Relaxed structures from a DFT study of Cr(CO)6 adsorbed on Si(100)-(2×1), with one H on each dimer atom

They can include metastable forms and reference structures, such as a clean host or a free molecule. Learned potentials proposed many of the starting structures, and made any amorphous part.

A slab (C6CrH24O6Si56), relaxed in r2SCAN+rVV10 with the first 32 atoms held:
93
Lattice="10.8715 0 0 0 10.8715 0 0 0 31" pbc="T T F"
H 0.806 0.806 5.006
H 6.239 0.804 5
H 1.912 1.912 5.006
H 7.35 1.914 5
H 3.524 3.524 5.006
H 8.957 3.522 5
H 4.63 4.63 5.006
H 10.068 4.632 5
H 0.804 6.239 5
H 6.242 6.242 5.006
H 7.348 7.348 5.006
H 1.914 7.35 5
H 3.522 8.957 5
H 8.959 8.959 5.006
H 4.632 10.068 5
H 10.066 10.066 5.006
Si 0 0 5.928
Si 5.436 0 5.928
Si 2.718 2.718 5.928
Si 8.154 2.718 5.928
Si 0 5.436 5.928
Si 5.436 5.436 5.928
Si 2.718 8.154 5.928
Si 8.154 8.154 5.928
Si 4.077 1.359 7.287
Si 9.513 1.359 7.287
Si 1.359 4.077 7.287
Si 6.795 4.077 7.287
Si 4.077 6.795 7.287
Si 9.513 6.795 7.287
Si 1.359 9.513 7.287
Si 6.795 9.513 7.287
Si 8.131 0.023 8.644
Si 5.459 2.695 8.643
Si 10.85 2.74 8.644
Si 8.176 5.414 8.644
Si 2.695 5.459 8.644
Si 0.024 8.131 8.644
Si 5.412 8.178 8.644
Si 2.742 10.848 8.644
Si 1.361 1.358 9.919
Si 4.077 4.077 9.917
Si 6.794 6.797 9.918
Si 9.514 9.513 9.917
Si 6.794 1.358 10.084
Si 9.513 4.077 10.083
Si 1.361 6.796 10.085
Si 4.077 9.513 10.086
Si 2.721 2.717 11.234
Si 5.434 5.438 11.233
Si 8.154 8.156 11.233
Si 0.002 10.87 11.234
Si 5.436 0 11.488
Si 8.153 2.717 11.482
Si 0.002 5.437 11.483
Si 2.719 8.155 11.489
Si 9.588 1.283 12.721
Si 4.005 1.437 12.73
Si 1.437 4.002 12.722
Si 6.719 4.153 12.721
Si 4.15 6.716 12.731
Si 9.438 6.872 12.722
Si 6.873 9.44 12.729
Si 1.281 9.586 12.73
Si 2.201 0.518 13.931
Si 0.501 2.218 13.94
Si 4.932 3.229 13.944
Si 3.227 4.923 13.945
Si 7.654 5.936 13.94
Si 5.954 7.637 13.931
Si 10.359 8.662 13.946
Si 8.665 10.367 13.944
H 2.568 0.151 15.33
H 0.128 2.589 15.338
H 5.311 2.876 15.343
H 2.853 5.274 15.346
H 8.025 5.564 15.338
H 5.589 8.005 15.329
H 10.712 8.289 15.346
H 8.31 10.745 15.343
O 5.536 0.114 15.938
O 2.599 8.019 15.879
C 3.139 8.556 16.732
C 4.982 10.427 16.768
C 5.409 8.154 18.134
Cr 4.05 9.476 18.112
C 2.694 10.802 18.141
O 1.879 0.73 18.174
O 6.23 7.361 18.164
C 3.096 8.491 19.423
C 4.986 10.435 19.454
O 2.52 7.892 20.205
O 5.555 0.147 20.253

A slab (C6CrH24O6Si56), relaxed in r2SCAN+rVV10 with the first 32 atoms held:
93
Lattice="10.8715 0 0 0 10.8715 0 0 0 31" pbc="T T F"
H 0.806 0.806 5.006
H 6.239 0.804 5
H 1.912 1.912 5.006
H 7.35 1.914 5
H 3.524 3.524 5.006
H 8.957 3.522 5
H 4.63 4.63 5.006
H 10.068 4.632 5
H 0.804 6.239 5
H 6.242 6.242 5.006
H 7.348 7.348 5.006
H 1.914 7.35 5
H 3.522 8.957 5
H 8.959 8.959 5.006
H 4.632 10.068 5
H 10.066 10.066 5.006
Si 0 0 5.928
Si 5.436 0 5.928
Si 2.718 2.718 5.928
Si 8.154 2.718 5.928
Si 0 5.436 5.928
Si 5.436 5.436 5.928
Si 2.718 8.154 5.928
Si 8.154 8.154 5.928
Si 4.077 1.359 7.287
Si 9.513 1.359 7.287
Si 1.359 4.077 7.287
Si 6.795 4.077 7.287
Si 4.077 6.795 7.287
Si 9.513 6.795 7.287
Si 1.359 9.513 7.287
Si 6.795 9.513 7.287
Si 8.13 0.024 8.643
Si 5.459 2.694 8.643
Si 10.849 2.741 8.644
Si 8.176 5.413 8.644
Si 2.695 5.459 8.643
Si 0.024 8.131 8.643
Si 5.413 8.178 8.644
Si 2.742 10.848 8.644
Si 1.361 1.359 9.918
Si 4.077 4.077 9.916
Si 6.795 6.797 9.918
Si 9.513 9.513 9.917
Si 6.794 1.358 10.085
Si 9.512 4.077 10.083
Si 1.361 6.796 10.083
Si 4.079 9.515 10.086
Si 2.721 2.718 11.234
Si 5.434 5.437 11.232
Si 8.154 8.156 11.234
Si 0.001 10.87 11.232
Si 5.437 0.001 11.492
Si 8.152 2.717 11.483
Si 0.001 5.437 11.481
Si 2.72 8.156 11.485
Si 9.589 1.282 12.722
Si 4.005 1.441 12.732
Si 1.435 4.003 12.721
Si 6.718 4.153 12.722
Si 4.151 6.719 12.725
Si 9.439 6.871 12.721
Si 6.876 9.44 12.732
Si 1.283 9.586 12.725
Si 2.201 0.518 13.929
Si 0.501 2.219 13.94
Si 4.926 3.237 13.945
Si 3.221 4.931 13.943
Si 7.654 5.937 13.94
Si 5.953 7.636 13.929
Si 10.367 8.657 13.943
Si 8.673 10.361 13.945
H 2.564 0.146 15.327
H 0.129 2.59 15.337
H 5.3 2.891 15.347
H 2.845 5.292 15.34
H 8.025 5.565 15.337
H 5.582 8 15.328
H 10.728 8.28 15.34
H 8.326 10.736 15.347
O 5.571 0.136 15.69
O 2.63 8.067 16.113
C 5.085 10.523 16.605
C 3.236 8.673 16.87
C 2.925 0.174 18.112
O 2.127 0.99 18.138
O 6.424 7.566 18.141
C 5.607 8.364 18.113
Cr 4.259 9.698 18.091
C 5.305 10.745 19.277
C 3.402 8.841 19.551
O 5.938 0.506 19.985
O 2.883 8.323 20.426

A slab (C6CrH24O6Si56), relaxed in r2SCAN+rVV10 with the first 32 atoms held:
93
Lattice="10.8715 0 0 0 10.8715 0 0 0 31" pbc="T T F"
H 0.806 0.806 5.006
H 6.239 0.804 5
H 1.912 1.912 5.006
H 7.35 1.914 5
H 3.524 3.524 5.006
H 8.957 3.522 5
H 4.63 4.63 5.006
H 10.068 4.632 5
H 0.804 6.239 5
H 6.242 6.242 5.006
H 7.348 7.348 5.006
H 1.914 7.35 5
H 3.522 8.957 5
H 8.959 8.959 5.006
H 4.632 10.068 5
H 10.066 10.066 5.006
Si 0 0 5.928
Si 5.436 0 5.928
Si 2.718 2.718 5.928
Si 8.154 2.718 5.928
Si 0 5.436 5.928
Si 5.436 5.436 5.928
Si 2.718 8.154 5.928
Si 8.154 8.154 5.928
Si 4.077 1.359 7.287
Si 9.513 1.359 7.287
Si 1.359 4.077 7.287
Si 6.795 4.077 7.287
Si 4.077 6.795 7.287
Si 9.513 6.795 7.287
Si 1.359 9.513 7.287
Si 6.795 9.513 7.287
Si 8.129 0.023 8.644
Si 5.459 2.693 8.644
Si 10.849 2.742 8.643
Si 8.177 5.414 8.643
Si 2.695 5.459 8.643
Si 0.023 8.131 8.644
Si 5.414 8.178 8.644
Si 2.743 10.849 8.643
Si 1.362 1.361 9.915
Si 4.075 4.075 9.916
Si 6.796 6.797 9.918
Si 9.511 9.511 9.918
Si 6.791 1.355 10.086
Si 9.512 4.077 10.083
Si 1.36 6.796 10.084
Si 4.081 9.516 10.086
Si 0.003 0 11.225
Si 2.719 2.718 11.235
Si 5.436 5.434 11.227
Si 8.153 8.154 11.24
Si 5.435 0.001 11.499
Si 8.15 2.716 11.48
Si 0 5.436 11.483
Si 2.721 8.158 11.481
Si 9.591 1.283 12.714
Si 3.995 1.439 12.737
Si 1.433 4.003 12.723
Si 6.716 4.151 12.719
Si 4.153 6.717 12.716
Si 9.439 6.868 12.728
Si 6.873 9.433 12.741
Si 1.284 9.592 12.718
Si 2.197 0.513 13.945
Si 0.498 2.216 13.94
Si 4.923 3.237 13.945
Si 3.22 4.937 13.94
Si 7.653 5.929 13.944
Si 5.948 7.626 13.939
Si 10.379 8.655 13.942
Si 8.682 10.36 13.935
H 2.545 0.134 15.346
H 0.113 2.59 15.333
H 5.302 2.888 15.346
H 2.845 5.32 15.334
H 8.023 5.539 15.336
H 5.555 7.97 15.339
H 10.768 8.287 15.335
H 8.336 10.755 15.333
O 5.387 0.034 15.433
C 5.726 10.615 16.486
O 8.222 8.123 17.021
C 7.497 8.881 17.475
C 7.628 0.604 18.139
O 8.433 1.412 18.083
Cr 6.288 10.136 18.22
O 4.139 7.989 18.291
C 4.947 8.795 18.271
C 5.068 0.519 18.951
O 4.331 1.276 19.382
C 6.855 9.659 19.968
O 7.197 9.374 21.019

A slab (C6CrH24O6Si56), relaxed in r2SCAN+rVV10 with the first 32 atoms held:
93
Lattice="10.8715 0 0 0 10.8715 0 0 0 31" pbc="T T F"
H 0.806 0.806 5.006
H 6.239 0.804 5
H 1.912 1.912 5.006
H 7.35 1.914 5
H 3.524 3.524 5.006
H 8.957 3.522 5
H 4.63 4.63 5.006
H 10.068 4.632 5
H 0.804 6.239 5
H 6.242 6.242 5.006
H 7.348 7.348 5.006
H 1.914 7.35 5
H 3.522 8.957 5
H 8.959 8.959 5.006
H 4.632 10.068 5
H 10.066 10.066 5.006
Si 0 0 5.928
Si 5.436 0 5.928
Si 2.718 2.718 5.928
Si 8.154 2.718 5.928
Si 0 5.436 5.928
Si 5.436 5.436 5.928
Si 2.718 8.154 5.928
Si 8.154 8.154 5.928
Si 4.077 1.359 7.287
Si 9.513 1.359 7.287
Si 1.359 4.077 7.287
Si 6.795 4.077 7.287
Si 4.077 6.795 7.287
Si 9.513 6.795 7.287
Si 1.359 9.513 7.287
Si 6.795 9.513 7.287
Si 8.131 0.022 8.644
Si 5.46 2.694 8.643
Si 10.849 2.743 8.643
Si 8.179 5.413 8.644
Si 2.694 5.458 8.644
Si 0.023 8.129 8.644
Si 5.414 8.177 8.643
Si 2.742 10.848 8.643
Si 1.361 1.362 9.915
Si 4.076 4.075 9.916
Si 6.797 6.796 9.918
Si 9.512 9.51 9.918
Si 6.797 1.359 10.084
Si 9.517 4.081 10.086
Si 1.356 6.79 10.086
Si 4.078 9.511 10.083
Si 0.001 0.002 11.225
Si 2.719 2.718 11.236
Si 5.436 5.435 11.228
Si 8.154 8.153 11.24
Si 5.437 -0.001 11.483
Si 8.158 2.721 11.482
Si 0.002 5.434 11.499
Si 2.717 8.149 11.48
Si 9.593 1.284 12.719
Si 4.004 1.433 12.723
Si 1.441 3.995 12.737
Si 6.719 4.153 12.718
Si 4.153 6.716 12.721
Si 9.434 6.872 12.74
Si 6.869 9.438 12.728
Si 1.285 9.59 12.713
Si 2.217 0.497 13.94
Si 0.515 2.196 13.945
Si 4.938 3.219 13.941
Si 3.239 4.922 13.945
Si 7.629 5.948 13.943
Si 5.931 7.652 13.946
Si 10.361 8.681 13.932
Si 8.656 10.377 13.942
H 2.592 0.112 15.333
H 0.136 2.542 15.346
H 5.321 2.844 15.334
H 2.89 5.302 15.346
H 7.976 5.556 15.342
H 5.543 8.023 15.338
H 10.755 8.334 15.329
H 8.289 10.764 15.336
O 0.033 5.373 15.416
C 10.666 5.728 16.477
O 8.164 8.189 17.057
C 8.954 7.49 17.497
O 1.505 8.486 17.934
C 0.707 7.678 18.044
Cr 10.261 6.324 18.218
O 8.17 4.131 18.442
C 8.954 4.957 18.366
C 0.701 5.152 18.929
O 1.494 4.448 19.351
C 9.848 6.938 19.966
O 9.6 7.313 21.016

A slab (C6CrH24O6Si56), relaxed in r2SCAN+rVV10 with the first 32 atoms held:
93
Lattice="10.8715 0 0 0 10.8715 0 0 0 31" pbc="T T F"
H 0.806 0.806 5.006
H 6.239 0.804 5
H 1.912 1.912 5.006
H 7.35 1.914 5
H 3.524 3.524 5.006
H 8.957 3.522 5
H 4.63 4.63 5.006
H 10.068 4.632 5
H 0.804 6.239 5
H 6.242 6.242 5.006
H 7.348 7.348 5.006
H 1.914 7.35 5
H 3.522 8.957 5
H 8.959 8.959 5.006
H 4.632 10.068 5
H 10.066 10.066 5.006
Si 0 0 5.928
Si 5.436 0 5.928
Si 2.718 2.718 5.928
Si 8.154 2.718 5.928
Si 0 5.436 5.928
Si 5.436 5.436 5.928
Si 2.718 8.154 5.928
Si 8.154 8.154 5.928
Si 4.077 1.359 7.287
Si 9.513 1.359 7.287
Si 1.359 4.077 7.287
Si 6.795 4.077 7.287
Si 4.077 6.795 7.287
Si 9.513 6.795 7.287
Si 1.359 9.513 7.287
Si 6.795 9.513 7.287
Si 8.133 0.021 8.645
Si 5.463 2.691 8.643
Si 10.858 2.737 8.645
Si 8.164 5.418 8.642
Si 2.692 5.462 8.644
Si 0.024 8.131 8.644
Si 5.417 8.167 8.645
Si 2.736 10.861 8.642
Si 1.372 1.372 9.944
Si 4.078 4.076 9.91
Si 6.783 6.782 9.944
Si 9.514 9.511 9.921
Si 6.798 1.356 10.086
Si 9.507 4.077 10.057
Si 1.357 6.797 10.087
Si 4.077 9.518 10.057
Si 8.155 8.149 11.239
Si 0.005 10.87 11.239
Si 2.745 2.742 11.263
Si 5.413 5.409 11.262
Si 8.174 2.716 11.471
Si 10.846 5.43 11.463
Si 2.724 8.179 11.463
Si 5.438 10.852 11.47
Si 9.595 1.279 12.73
Si 3.999 1.402 12.721
Si 1.4 4.001 12.708
Si 6.751 4.155 12.722
Si 4.153 6.754 12.707
Si 9.437 6.868 12.733
Si 6.875 9.431 12.73
Si 1.286 9.589 12.732
Si 8.665 10.36 13.949
Si 2.209 0.499 13.966
Si 0.507 2.206 13.958
Si 5.369 2.784 14.039
Si 2.719 5.436 14.022
Si 7.654 5.945 13.967
Si 5.947 7.647 13.957
Si 10.37 8.656 13.953
H 1.755 6.403 14.616
H 6.236 1.919 14.883
O 4.511 3.639 15.228
H 0.125 2.578 15.35
H 5.573 8.029 15.349
H 10.745 8.282 15.347
H 8.286 10.74 15.34
H 2.595 0.122 15.355
H 8.029 5.559 15.356
C 3.59 4.555 15.475
O 0.124 5.108 16.717
O 3.054 8.005 16.749
C 1.248 5.052 16.94
C 3.095 6.878 16.962
Cr 3.096 5.025 17.337
C 3.06 3.159 17.649
C 4.958 5.038 17.679
O 3.053 2.023 17.78
O 6.091 5.033 17.829
C 2.71 5.386 19.164
O 2.495 5.585 20.27
